Relaxed structures: amorphous In69Zr16Ga15 oxide

A learned potential made each cell by melting and quenching, and DFT then relaxed it at 0 K.

A cell of the glass, with its volume free (Ga6In26O60Zr6), relaxed in r2SCAN+rVV10:
98
Lattice="10.8346 0 0 0 10.8346 0 0 0 10.8346" pbc="T T T"
Ga 3.64 2.96 0.107
O 10.242 1.524 0.434
O 7.468 0.523 0.482
O 6.532 8.395 0.541
O 2.276 0.989 0.84
O 7.738 3.415 0.826
O 8.056 6.021 0.77
O 4.999 1.828 0.863
O 9.357 9.253 1.044
Ga 3.477 7.155 1.441
O 0.072 4.128 1.471
O 1.784 6.327 1.501
In 0.413 8.252 1.498
O 2.694 3.36 1.74
In 3.983 0.011 1.759
Zr 0.847 2.033 1.79
O 4.832 6.068 1.944
In 7.47 9.657 1.853
In 6.8 1.947 1.98
In 8.93 4.756 2.183
O 3.252 8.804 2.269
Ga 1.804 4.707 2.628
O 5.835 10.721 2.926
O 0.216 0.732 3.235
Ga 5.855 6.55 3.317
O 7.317 5.446 3.542
O 9.932 6.217 3.461
O 7.119 8.001 3.509
O 0.658 8.694 3.5
O 3.135 0.531 3.622
O 8.796 3.194 3.615
O 5.93 2.739 3.688
O 1.09 3.157 3.718
O 8.337 10.237 3.745
O 2.18 5.639 4.169
In 2.631 9.273 4.232
Ga 8.467 6.879 4.438
Zr 10.203 10.164 4.384
In 4.946 1.192 4.625
In 1.935 1.627 4.947
In 0.563 6.837 4.93
Zr 6.586 9.582 4.865
In 10.282 3.464 5.026
In 7.125 3.9 4.962
O 5.138 6.726 5.009
O 4.533 9.668 5.22
O 9.675 8.166 5.376
O 1.226 10.511 5.638
O 6.676 0.588 5.69
In 3.467 5.772 5.808
O 2.356 7.774 5.758
O 8.062 5.878 6.035
O 3.686 1.883 6.084
O 9.452 0.042 6.249
O 10.801 5.163 6.176
O 0.535 2.23 6.41
O 8.608 3.266 6.413
O 5.633 4.396 6.436
O 7.044 8.444 6.418
In 6.266 6.444 6.973
In 3.865 8.934 7.045
In 7.967 1.396 7.107
Ga 0.299 0.325 7.211
In 8.878 8.812 7.341
O 3.015 4.324 7.356
Zr 9.291 5.122 7.627
O 4.308 6.917 7.632
In 4.689 2.921 7.665
In 1.414 3.132 8.187
O 9.396 6.987 8.312
O 10.575 9.658 8.277
O 6.392 1.926 8.356
O 2.486 9.337 8.438
O 5.382 9.723 8.354
O 1.05 1.129 8.71
O 9.088 1.152 8.835
O 1.454 6.218 8.818
O 10.502 4.01 9.039
O 7.948 4.346 8.969
In 3.409 5.616 9.113
O 6.575 6.778 9.141
In 0.909 8.125 9.074
O 3.785 1.78 9.305
O 8.236 9.391 9.328
In 2.498 0.068 9.787
Zr 5.342 8.362 9.816
In 5.748 0.696 9.863
O 2.216 3.91 10.023
O 4.815 4.262 9.964
In 8.989 2.816 10.056
Zr 9.753 10.567 10.22
In 8.459 7.564 10.337
O 3.722 7.281 10.434
In 6.645 4.992 10.501
In 0.659 5.249 10.588
O 10.545 7.108 10.746
O 0.845 9.616 10.702
O 4.374 10.1 10.706

A cell of the glass, with its volume free (Ga6In26O60Zr6), relaxed in r2SCAN+rVV10:
98
Lattice="10.8232 0 0 0 10.8232 0 0 0 10.8232" pbc="T T T"
In 10.231 7.166 0.342
Ga 1.604 2.035 0.384
O 10.758 1.359 0.547
O 0.522 9.345 0.675
In 6.362 1.811 0.813
O 9.748 5.099 0.827
Zr 5.577 7.153 0.769
Ga 8.022 4.428 0.892
In 3.857 4.021 0.953
O 1.673 3.776 1.171
O 3.603 7.926 1.168
O 2.535 0.832 1.41
In 8.001 9.667 1.547
O 7.069 5.849 1.617
O 9.19 8.014 1.843
In 0.669 0.007 2.156
O 7.379 3.168 2.152
O 4.497 5.61 2.211
O 6.37 8.358 2.343
O 6.786 0.433 2.385
O 4.687 2.714 2.352
In 0.039 4.516 2.459
O 1.238 6.236 2.521
Ga 3.019 6.751 2.452
O 9.443 0.043 2.782
In 8.004 6.957 3.211
In 3.356 1.375 3.316
O 10.002 2.92 3.374
O 3.764 10.158 3.442
In 8.168 1.699 3.644
In 5.79 4.141 3.567
In 5.785 9.884 3.698
O 0.889 8.922 3.84
O 1.305 1.128 3.894
O 9.624 5.796 4.054
O 3.065 7.338 4.244
O 8.268 8.713 4.383
In 0.714 6.755 4.499
Ga 2.636 9.176 4.493
In 9.95 9.878 4.548
O 6.691 5.948 4.595
O 4.228 4.762 4.917
Zr 0.266 2.54 5.044
O 7.13 3.158 4.95
O 6.967 0.185 5.128
O 4.229 1.947 5.109
O 1.306 4.344 5.109
O 9.56 1.1 5.417
O 5.336 8.629 5.368
Zr 4.779 6.57 5.551
In 8.276 5.084 5.824
In 3.223 3.437 6.232
In 7.273 8.981 6.183
O 2.66 9.954 6.157
In 6.012 1.71 6.258
O 9.891 3.779 6.403
O 10.701 9.724 6.443
O 0.384 6.679 6.533
O 1.582 1.971 6.591
O 8.32 7.172 6.8
O 3.448 7.447 6.812
Ga 0.596 4.883 6.987
Ga 8.928 0.728 7.13
Zr 1.294 0.12 7.386
O 5.477 5.802 7.369
Zr 4.13 9.306 7.512
O 5.39 0.129 7.651
O 7.665 1.962 7.69
O 4.8 2.883 7.653
O 2.38 4.791 7.685
In 10.173 8.076 7.702
O 8.354 9.923 7.772
O 6.096 8.443 7.923
O 7.839 4.878 7.969
O 10.317 1.2 8.33
In 3.758 6.265 8.513
In 9.162 3.248 8.566
O 2.869 10.695 8.635
O 10.72 4.545 8.745
Zr 7.261 6.924 8.693
In 6.132 4.011 8.839
O 0.611 9.421 8.851
In 4.14 1.485 9.177
O 3.833 8.264 9.288
In 6.747 10.136 9.254
O 9.113 7.428 9.401
O 2.361 2.585 9.66
In 1.537 4.7 9.895
O 6.065 5.856 9.981
In 10.226 10.676 10.047
O 1.123 6.809 10.132
O 7.796 3.294 10.255
O 3.435 5.435 10.349
O 5.429 0.387 10.438
O 5.107 3.045 10.427
In 2.179 8.626 10.441
O 6.759 8.31 10.453
O 8.26 10.757 10.625

A cell of the glass, with its volume free (Ga5In27O60Zr6), relaxed in r2SCAN+rVV10:
98
Lattice="10.7464 0 0 0 10.7464 0 0 0 10.7464" pbc="T T T"
O 0.756 2.791 0.119
In 1.554 4.749 0.089
In 4.698 6.193 0.125
In 10.291 9.851 0.177
O 3.383 7.768 0.342
O 1.656 10.711 0.314
In 4.614 1.506 0.481
O 4.312 10.158 0.5
O 6.084 7.776 0.634
O 10.584 5.809 0.747
O 8.666 3.213 1.122
O 9.744 0.836 1.269
O 8.004 5.738 1.378
O 5.327 4.759 1.539
Zr 7.891 7.843 1.506
Ga 0.571 7.381 1.838
In 7.71 1.067 1.877
In 1.138 1.645 1.938
O 3.176 2.298 2.02
O 2.196 5.419 2.03
O 5.805 1.637 2.15
Ga 9.561 4.701 2.093
O 9.869 8.626 2.104
Zr 3.567 8.967 2.113
O 7.542 9.727 2.513
In 3.716 4.226 2.708
O 0.172 3.478 2.866
O 1.935 8.123 2.85
O 0.677 0.05 3.168
In 6.58 5.144 3.155
O 10.461 6.282 3.303
O 3.292 10.607 3.302
O 7.286 7.135 3.451
O 4.765 8.235 3.464
In 9.546 10.097 3.688
In 4.537 1.451 3.8
O 8.471 4.529 3.816
O 8.529 1.258 3.918
In 1.309 5.295 4.201
O 4.768 5.669 4.259
In 6.553 9.161 4.286
In 9.764 2.875 4.544
O 5.563 3.201 4.487
O 2.813 3.827 4.541
In 8.931 6.618 4.652
Zr 1.839 10.628 4.815
O 5.918 0.364 5.001
O 8.573 8.822 5.038
O 0.56 1.518 5.327
Zr 3.998 7.459 5.291
O 3.263 1.158 5.713
Ga 4.701 4.46 5.746
O 2.18 6.489 5.722
In 6.906 2.119 5.826
O 0.158 4.346 5.783
O 2.823 9.133 5.901
O 0.222 9.793 5.904
O 5.517 8.641 6.027
In 1.912 2.858 6.194
O 8.84 2.605 6.464
O 8.344 6.496 6.556
In 4.664 10.498 6.758
O 6.2 4.098 6.915
O 4.605 6.253 6.865
O 3.435 3.917 7.135
In 10.213 0.799 7.155
In 8.444 8.678 7.156
Ga 1.264 8.81 7.17
O 8.289 0.016 7.354
O 5.775 1.464 7.552
In 9.849 4.142 7.713
In 6.622 6.148 7.687
In 2.591 5.814 7.819
O 0.657 2.498 7.863
O 10.348 8.13 7.936
O 1.654 10.337 8.264
O 2.293 7.782 8.366
O 6.916 8.107 8.425
In 4.882 3.373 8.618
O 4.386 9.738 8.679
O 0.686 5.315 8.778
In 7.418 1.251 8.882
O 8.712 5.533 9.036
O 8.736 2.91 9.196
O 10.141 0.648 9.424
In 1.589 1.394 9.388
O 5.919 5.27 9.45
Zr 10.157 6.904 9.528
O 3.502 2.08 9.583
O 3.289 5.052 9.768
Zr 2.716 9.242 9.81
In 6.02 9.269 9.918
O 6.168 2.622 10.127
In 7.514 4.342 10.46
O 8.854 8.211 10.469
O 7.256 0.073 10.577
Ga 9.721 2.165 10.614
O 0.796 8.124 10.712

A cell of the glass, with its volume free (Ga6In26O60Zr6), relaxed in r2SCAN+rVV10:
98
Lattice="10.8489 0 0 0 10.8489 0 0 0 10.8489" pbc="T T T"
In 2.52 3.238 0.046
In 2.322 6.526 0.075
O 0.242 6.863 0.1
O 5.632 7.908 0.144
O 0.587 9.687 0.236
O 6.454 10.591 0.421
Ga 2.395 9.929 0.491
O 9.47 1.188 0.703
In 5.081 1.199 0.857
O 3.123 4.953 1.142
O 7.918 7.054 1.057
O 2.853 8.242 1.173
Zr 7.258 9.009 1.41
O 3.243 0.355 1.518
In 8.484 3.001 1.472
O 1.333 2.872 1.743
In 9.832 6.528 1.728
In 5.126 4.677 1.82
Ga 4.542 7.955 1.754
In 10.111 10.375 1.775
O 4.835 2.641 2.338
O 7.16 4.368 2.321
O 5.588 9.22 2.608
O 10.176 8.347 2.665
O 9.95 4.802 2.787
O 8.215 10.089 2.834
In 2.006 1.308 2.864
O 4.887 6.521 2.873
In 1.324 4.478 3.075
O 0.839 10.495 3.125
O 1.761 6.492 3.201
O 8.786 2.022 3.342
O 7.594 7.357 3.787
In 1.204 8.423 3.849
In 7.82 5.236 4.024
O 3.293 4.232 4.113
Ga 9.124 8.268 4.294
O 3.424 8.62 4.252
In 4.858 2.863 4.44
In 7.856 0.449 4.532
O 0.742 2.883 4.486
In 5.687 8.256 4.464
O 3.084 1.379 4.628
In 3.416 6.277 4.56
Ga 9.763 2.785 4.685
O 10.476 7.195 4.96
O 6.098 1.383 5.119
O 6.227 4.368 5.247
O 9.041 9.703 5.438
O 9.032 4.31 5.46
In 3.187 10.277 5.588
O 1.231 9.419 5.747
O 5.073 6.795 5.788
O 6.424 9.682 5.793
Ga 1.92 2.323 5.851
O 9.189 1.534 6.004
O 2.236 6.286 6.356
In 10.038 6.003 6.532
O 8.019 6.757 6.463
In 10.448 10.584 6.761
O 1.066 1.149 6.945
Zr 6.299 5.599 6.871
In 5.754 0.525 7.03
O 2.586 3.525 6.957
O 3.768 0.926 7.084
O 3.745 9.075 7.212
In 7.572 8.665 7.278
In 1.9 8.118 7.388
In 8.68 3.001 7.542
O 10.324 4.321 7.74
Zr 2.862 5.147 7.902
O 4.813 4.747 8.026
O 0.18 7.127 8.147
O 6.905 1.85 8.158
O 9.098 9.702 8.237
O 7.447 4.631 8.432
O 6.235 7.305 8.394
O 0.88 9.706 8.462
In 2.329 0.538 8.559
O 6.428 10.078 8.612
O 9.399 1.515 8.902
O 3.118 7.123 9.081
In 4.695 8.681 9.057
In 5.933 3.357 9.369
In 10.43 5.355 9.511
O 8.905 6.912 9.464
O 1.733 4.783 9.616
Zr 10.318 8.632 9.601
Zr 7.818 0.408 9.791
O 3.475 10.197 9.872
O 1.382 1.723 10.001
O 4.24 2.363 10.141
Zr 7.038 6.461 10.104
Ga 10.477 2.107 10.27
O 5.899 4.961 10.746
O 7.056 2.175 10.838
O 9.83 3.8 10.794
O 8.759 9.532 10.814

A cell of the glass, with its volume free (Ga6In26O60Zr6), relaxed in r2SCAN+rVV10:
98
Lattice="10.8363 0 0 0 10.8363 0 0 0 10.8363" pbc="T T T"
O 9.474 4.521 0.018
Ga 9.681 9.262 0.031
In 0.476 0.835 0.242
O 7.929 9.58 0.346
O 3.587 8.184 0.436
O 5.94 4.657 0.517
O 2.446 0.395 0.575
O 4.627 2.421 1.027
O 3.518 5.573 1.038
Zr 5.309 6.729 1.151
O 7.631 6.618 1.348
In 6.287 0.94 1.409
O 1.051 4.011 1.388
O 9.985 1.816 1.538
O 10.665 9.994 1.486
In 9.754 6.146 1.555
O 1.176 6.775 1.58
In 3.18 1.403 2.277
Ga 5.334 3.786 2.253
O 5.669 8.292 2.4
In 7.725 8.547 2.385
In 2.33 5.249 2.671
In 0.916 8.63 2.714
O 9.676 7.837 2.847
O 7.541 10.705 2.831
O 6.695 2.665 2.934
Zr 0.028 3.093 2.887
O 5.478 5.529 2.949
O 4.93 0.493 3.028
In 9.546 0.3 3.113
O 9.602 4.706 3.124
O 3.634 3.379 3.195
O 1.351 1.569 3.322
O 2.52 9.889 3.292
In 4.464 9.34 3.679
In 7.995 3.765 4.134
O 9.523 2.174 4.241
O 1.454 4.203 4.273
O 10.711 9.907 4.33
O 1.065 7.32 4.435
In 6.484 0.963 4.499
O 3.981 7.52 4.647
O 7.745 8.05 4.745
In 1.571 0.211 4.938
In 5.623 6.21 4.931
Ga 3.179 3.222 5.063
In 9.889 7.937 5.074
O 7.447 5.329 5.311
O 8.273 0.102 5.431
O 5.456 10.092 5.449
O 3.298 1.393 5.572
O 4.39 4.556 5.58
Ga 2.42 7.724 5.632
O 7.05 2.557 5.753
In 0.662 4.903 6.07
In 7.319 9.353 6.259
O 2.324 9.488 6.282
In 9.335 1.612 6.415
O 10.076 6.303 6.49
O 9.895 3.629 6.715
O 0.527 0.959 6.773
O 2.228 3.673 6.807
O 2.137 6.363 6.836
In 4.054 10.635 7.009
In 8.389 5.073 7.093
O 5.359 6.546 7.122
O 10.238 8.709 7.18
Zr 3.778 5.191 7.458
In 6.373 2.493 7.74
In 0.842 9.98 7.96
O 5.599 0.642 8.058
O 8.271 1.335 8.211
In 1.73 2.198 8.168
O 7.079 8.928 8.205
O 4.681 3.552 8.322
Ga 5.608 7.779 8.491
O 4.236 9.013 8.482
O 2.561 0.305 8.612
O 8.553 6.482 8.611
Zr 10.436 7.157 8.559
O 7.522 4.006 8.726
O 3.611 5.927 9.349
O 1.458 8.319 9.296
O 0.779 5.64 9.383
In 7.062 10.647 9.45
O 0.013 2.409 9.618
O 10.405 10.452 9.626
O 2.307 3.328 9.843
In 8.793 2.662 9.852
O 6.012 7.046 10.098
Zr 3.585 9.934 10.222
In 7.598 5.61 10.259
In 4.227 3.882 10.35
Ga 0.606 4.065 10.39
Zr 2.228 6.85 10.469
O 7.28 1.591 10.623
O 10.003 7.489 10.59
O 5.312 10.51 10.822
